Relaxed surfaces of Ti10C9N (P4/m)

Miller indices refer to the conventional cell with roughly a = 6.8 Å, c = 4.3 Å. A slab's termination, or an adsorbate's site, needn't be the most stable one. Unless it was free, the lattice is the bulk crystal's, which may come from another functional.

A (001) slab (18 C, 2 N and 20 Ti atoms), relaxed in r2SCAN with the first 20 atoms held:
40
Lattice="6.828 0 0 0 6.828 0 0 0 21.1731" pbc="T T F"
C 4.788 0.681 6.076
C 0.681 2.041 6.076
C 3.414 3.414 6.059
C 6.147 4.788 6.076
C 2.041 6.147 6.076
Ti 0 0 6.215
Ti 2.73 1.366 6.176
Ti 5.462 2.73 6.176
Ti 1.366 4.098 6.176
Ti 4.098 5.462 6.176
N 0 0 8.258
Ti 4.778 0.681 8.258
C 2.732 1.359 8.258
Ti 0.681 2.05 8.258
C 5.469 2.732 8.258
Ti 3.414 3.414 8.258
C 1.359 4.096 8.258
Ti 6.147 4.778 8.258
C 4.096 5.469 8.258
Ti 2.05 6.147 8.258
Ti 0 0 10.392
C 4.788 0.681 10.418
Ti 2.732 1.368 10.394
C 0.681 2.04 10.418
Ti 5.46 2.732 10.394
C 3.414 3.414 10.422
Ti 1.368 4.096 10.394
C 6.147 4.788 10.418
Ti 4.096 5.46 10.394
C 2.04 6.147 10.418
N 0 0 12.539
Ti 4.789 0.677 12.482
Ti 0.677 2.039 12.482
Ti 3.414 3.414 12.5
Ti 6.151 4.789 12.482
Ti 2.039 6.151 12.482
C 2.732 1.358 12.605
C 5.47 2.732 12.605
C 1.358 4.096 12.605
C 4.096 5.47 12.605

A (001) slab (18 C, 2 N and 20 Ti atoms), relaxed in r2SCAN with the first 20 atoms held:
40
Lattice="6.828 0 0 0 6.828 0 0 0 21.1731" pbc="T T F"
N 0 0 6.125
C 2.733 1.358 6.061
C 5.47 2.733 6.061
C 1.358 4.096 6.061
C 4.096 5.47 6.061
Ti 4.788 0.677 6.185
Ti 0.677 2.04 6.185
Ti 3.414 3.414 6.169
Ti 6.151 4.788 6.185
Ti 2.04 6.151 6.185
Ti 0 0 8.258
C 4.793 0.681 8.258
Ti 2.727 1.368 8.258
C 0.681 2.035 8.258
Ti 5.46 2.727 8.258
C 3.414 3.414 8.258
Ti 1.368 4.101 8.258
C 6.147 4.793 8.258
Ti 4.101 5.46 8.258
C 2.035 6.147 8.258
N 0 0 10.422
Ti 4.774 0.686 10.396
C 2.73 1.361 10.415
Ti 0.686 2.054 10.396
C 5.467 2.73 10.415
Ti 3.414 3.414 10.395
C 1.361 4.098 10.415
Ti 6.142 4.774 10.396
C 4.098 5.467 10.415
Ti 2.054 6.142 10.396
Ti 0 0 12.45
Ti 2.73 1.366 12.491
Ti 5.462 2.73 12.491
Ti 1.366 4.098 12.491
Ti 4.098 5.462 12.491
C 4.787 0.682 12.59
C 0.682 2.041 12.59
C 3.414 3.414 12.609
C 6.146 4.787 12.59
C 2.041 6.146 12.59

A (001) slab with H added as an adsorbate (18 C, 1 H, 2 N and 20 Ti atoms), relaxed in r2SCAN with the first 20 atoms held:
41
Lattice="6.828 0 0 0 6.828 0 0 0 21.1731" pbc="T T F"
N 0 0 6.125
C 2.733 1.358 6.061
C 5.47 2.733 6.061
C 1.358 4.096 6.061
C 4.096 5.47 6.061
Ti 4.788 0.677 6.185
Ti 0.677 2.04 6.185
Ti 3.414 3.414 6.169
Ti 6.151 4.788 6.185
Ti 2.04 6.151 6.185
Ti 0 0 8.258
C 4.793 0.681 8.258
Ti 2.727 1.368 8.258
C 0.681 2.035 8.258
Ti 5.46 2.727 8.258
C 3.414 3.414 8.258
Ti 1.368 4.101 8.258
C 6.147 4.793 8.258
Ti 4.101 5.46 8.258
C 2.035 6.147 8.258
N 0.001 0.001 10.42
Ti 4.779 0.69 10.388
C 2.73 1.365 10.423
Ti 0.69 2.05 10.387
C 5.463 2.73 10.423
Ti 3.414 3.414 10.399
C 1.366 4.099 10.423
Ti 6.139 4.779 10.388
C 4.099 5.463 10.423
Ti 2.05 6.139 10.387
Ti 0.002 0.001 12.441
Ti 2.717 1.327 12.478
Ti 5.504 2.716 12.48
Ti 1.328 4.114 12.478
Ti 4.115 5.503 12.479
C 4.791 0.674 12.591
C 0.675 2.04 12.591
C 6.157 4.79 12.59
C 2.042 6.156 12.59
C 3.418 3.416 12.668
H 3.357 3.385 13.785

A (001) slab with H added as an adsorbate (18 C, 1 H, 2 N and 20 Ti atoms), relaxed in r2SCAN with the first 20 atoms held:
41
Lattice="6.828 0 0 0 6.828 0 0 0 21.1731" pbc="T T F"
C 4.788 0.681 6.076
C 0.681 2.041 6.076
C 3.414 3.414 6.059
C 6.147 4.788 6.076
C 2.041 6.147 6.076
Ti 0 0 6.215
Ti 2.73 1.366 6.176
Ti 5.462 2.73 6.176
Ti 1.366 4.098 6.176
Ti 4.098 5.462 6.176
N 0 0 8.258
Ti 4.778 0.681 8.258
C 2.732 1.359 8.258
Ti 0.681 2.05 8.258
C 5.469 2.732 8.258
Ti 3.414 3.414 8.258
C 1.359 4.096 8.258
Ti 6.147 4.778 8.258
C 4.096 5.469 8.258
Ti 2.05 6.147 8.258
C 4.786 0.681 10.416
Ti 2.735 1.371 10.382
C 0.679 2.044 10.428
Ti 5.463 2.73 10.384
C 3.409 3.413 10.431
Ti 1.371 4.096 10.395
C 6.15 4.787 10.429
Ti 4.092 5.464 10.382
C 2.042 6.144 10.426
Ti 6.823 6.823 10.379
N 6.821 0.014 12.545
Ti 4.786 0.678 12.473
Ti 0.657 1.991 12.466
Ti 3.451 3.397 12.485
Ti 6.101 4.802 12.471
Ti 2.059 6.191 12.468
C 2.728 1.347 12.611
C 5.455 2.728 12.608
C 4.101 5.471 12.615
C 1.348 4.095 12.684
H 1.529 4.12 13.789

A (130) slab (36 C, 4 N and 40 Ti atoms), relaxed in r2SCAN:
80
Lattice="4.3154 0 0 0 21.5921 0 0 0 21.2041" pbc="T T F"
C 2.158 2.144 7.331
C 0 8.623 7.345
C 2.158 10.794 7.326
C 0 12.954 7.341
C 2.158 15.117 7.32
C 0 17.291 7.323
C 2.158 19.455 7.323
N 0 0.005 7.386
C 0 4.312 7.35
Ti 2.158 4.309 7.446
C 2.158 6.469 7.365
Ti 2.158 8.631 7.446
Ti 0 10.796 7.437
Ti 2.158 12.956 7.438
Ti 0 15.12 7.43
Ti 2.158 17.285 7.426
Ti 0 19.462 7.449
Ti 2.158 0.003 7.468
Ti 0 2.135 7.458
Ti 0 6.468 7.485
C 2.158 0.003 9.509
C 0 2.16 9.516
Ti 0 4.305 9.545
C 2.158 4.323 9.521
N 0 6.472 9.513
Ti 2.158 6.476 9.544
Ti 0 8.646 9.54
C 2.158 8.622 9.521
C 0 10.792 9.522
Ti 2.158 10.8 9.536
Ti 0 12.958 9.533
C 2.158 12.955 9.526
C 0 15.114 9.516
Ti 2.158 15.118 9.528
Ti 0 17.275 9.522
C 2.158 17.281 9.506
C 0 19.442 9.507
Ti 2.158 19.428 9.537
Ti 0 21.59 9.548
Ti 2.158 2.159 9.552
Ti 2.158 0.005 11.667
Ti 0 2.158 11.682
C 2.158 2.152 11.698
C 0 4.319 11.688
Ti 2.158 4.315 11.676
Ti 0 6.474 11.671
C 2.158 6.478 11.678
C 0 8.641 11.682
Ti 2.158 8.633 11.668
Ti 0 10.787 11.664
C 2.158 10.811 11.683
N 0 12.961 11.691
Ti 2.158 12.957 11.66
Ti 0 15.127 11.659
C 2.158 15.11 11.683
C 0 17.273 11.688
Ti 2.158 17.274 11.652
Ti 0 19.435 11.656
C 2.158 19.429 11.695
C 0 21.583 11.698
Ti 0 12.964 13.719
Ti 0 17.298 13.746
Ti 2.158 19.43 13.736
Ti 2.158 2.148 13.778
Ti 0 4.313 13.774
Ti 2.158 6.477 13.766
Ti 0 8.637 13.767
Ti 2.158 10.802 13.758
C 2.158 12.964 13.839
Ti 2.158 15.123 13.758
N 0 19.428 13.818
Ti 0 21.562 13.755
C 0 2.142 13.881
C 2.158 4.316 13.884
C 0 6.479 13.863
C 2.158 8.639 13.878
C 0 10.81 13.859
C 0 15.121 13.854
C 2.158 17.288 13.873
C 2.158 21.57 13.881

A (130) slab with H added as an adsorbate (72 C, 1 H, 8 N and 80 Ti atoms), relaxed in r2SCAN with the first 80 atoms held:
161
Lattice="8.6308 0 0 0 21.5921 0 0 0 21.2041" pbc="T T F"
N 0 0.005 6.136
N 4.315 0.005 6.136
C 2.158 2.144 6.081
C 6.473 2.144 6.081
C 0 4.312 6.1
C 4.315 4.312 6.1
C 2.158 6.469 6.115
C 6.473 6.469 6.115
C 0 8.623 6.095
C 4.315 8.623 6.095
C 2.158 10.794 6.076
C 6.473 10.794 6.076
C 0 12.954 6.091
C 4.315 12.954 6.091
C 2.158 15.117 6.07
C 6.473 15.117 6.07
C 0 17.291 6.073
C 4.315 17.291 6.073
C 2.158 19.455 6.073
C 6.473 19.455 6.073
Ti 2.158 0.003 6.218
Ti 6.473 0.003 6.218
Ti 0 2.135 6.208
Ti 4.315 2.135 6.208
Ti 2.158 4.309 6.196
Ti 6.473 4.309 6.196
Ti 0 6.468 6.235
Ti 4.315 6.468 6.235
Ti 2.158 8.631 6.196
Ti 6.473 8.631 6.196
Ti 0 10.796 6.187
Ti 4.315 10.796 6.187
Ti 2.158 12.956 6.188
Ti 6.473 12.956 6.188
Ti 0 15.12 6.18
Ti 4.315 15.12 6.18
Ti 2.158 17.285 6.176
Ti 6.473 17.285 6.176
Ti 0 19.462 6.199
Ti 4.315 19.462 6.199
C 2.158 0.003 8.259
C 6.473 0.003 8.259
C 0 2.16 8.266
Ti 2.158 2.159 8.302
C 4.315 2.16 8.266
Ti 6.473 2.159 8.302
Ti 0 4.305 8.295
C 2.158 4.323 8.271
Ti 4.315 4.305 8.295
C 6.473 4.323 8.271
N 0 6.472 8.263
Ti 2.158 6.476 8.294
N 4.315 6.472 8.263
Ti 6.473 6.476 8.294
Ti 0 8.646 8.29
C 2.158 8.622 8.271
Ti 4.315 8.646 8.29
C 6.473 8.622 8.271
C 0 10.792 8.272
Ti 2.158 10.8 8.286
C 4.315 10.792 8.272
Ti 6.473 10.8 8.286
Ti 0 12.958 8.283
C 2.158 12.955 8.276
Ti 4.315 12.958 8.283
C 6.473 12.955 8.276
C 0 15.114 8.266
Ti 2.158 15.118 8.278
C 4.315 15.114 8.266
Ti 6.473 15.118 8.278
Ti 0 17.275 8.272
C 2.158 17.281 8.256
Ti 4.315 17.275 8.272
C 6.473 17.281 8.256
C 0 19.442 8.257
Ti 2.158 19.428 8.287
C 4.315 19.442 8.257
Ti 6.473 19.428 8.287
Ti 0 21.59 8.298
Ti 4.315 21.59 8.298
Ti 2.16 -0.001 10.418
Ti 6.471 -0.001 10.418
Ti 0 2.163 10.44
Ti 4.315 2.158 10.42
C 0 4.319 10.448
Ti 2.161 4.322 10.427
C 4.315 4.322 10.438
Ti 6.47 4.322 10.427
Ti 0 6.486 10.416
C 2.159 6.481 10.428
Ti 4.315 6.48 10.42
C 6.472 6.481 10.428
C 0 8.641 10.434
Ti 2.158 8.637 10.42
C 4.315 8.643 10.433
Ti 6.472 8.637 10.42
Ti 0 10.789 10.415
C 2.158 10.811 10.435
Ti 4.315 10.789 10.415
C 6.473 10.811 10.435
N 0 12.96 10.441
Ti 2.157 12.957 10.412
N 4.315 12.96 10.44
Ti 6.473 12.957 10.412
Ti 0 15.126 10.408
C 2.158 15.108 10.433
Ti 4.315 15.124 10.408
C 6.473 15.108 10.433
C 0 17.271 10.439
Ti 2.158 17.268 10.4
C 4.315 17.269 10.437
Ti 6.472 17.268 10.4
Ti 0 19.422 10.4
C 2.159 19.425 10.444
Ti 4.315 19.428 10.401
C 6.472 19.425 10.444
C 4.315 21.579 10.447
C 2.157 2.152 10.461
C 6.474 2.151 10.461
C 0 21.585 10.462
Ti 2.202 2.146 12.52
Ti 6.429 2.146 12.521
Ti 4.315 4.325 12.521
Ti 0 4.364 12.512
Ti 2.162 6.486 12.516
Ti 6.468 6.486 12.516
Ti 0 8.644 12.518
Ti 4.315 8.642 12.517
Ti 2.158 10.803 12.51
Ti 6.473 10.803 12.51
Ti 0 12.965 12.472
Ti 4.315 12.964 12.472
Ti 2.157 15.12 12.508
Ti 6.473 15.12 12.508
Ti 0 17.29 12.498
Ti 4.315 17.288 12.496
Ti 2.167 19.416 12.484
Ti 6.463 19.416 12.484
Ti -0.001 21.504 12.498
Ti 4.315 21.549 12.501
C 4.315 2.14 12.629
C 2.165 4.323 12.635
C 6.466 4.323 12.635
C 0 6.479 12.612
C 4.315 6.484 12.614
C 2.158 8.641 12.631
C 6.473 8.641 12.631
C 0 10.81 12.612
C 4.315 10.812 12.612
C 2.157 12.963 12.59
C 6.473 12.963 12.59
C 0 15.118 12.611
C 4.315 15.118 12.609
C 2.158 17.284 12.627
C 6.472 17.284 12.627
N 0 19.423 12.572
N 4.315 19.42 12.566
C 2.165 21.557 12.63
C 6.466 21.557 12.63
C -0.001 2.128 12.696
H 0.02 2.368 13.789
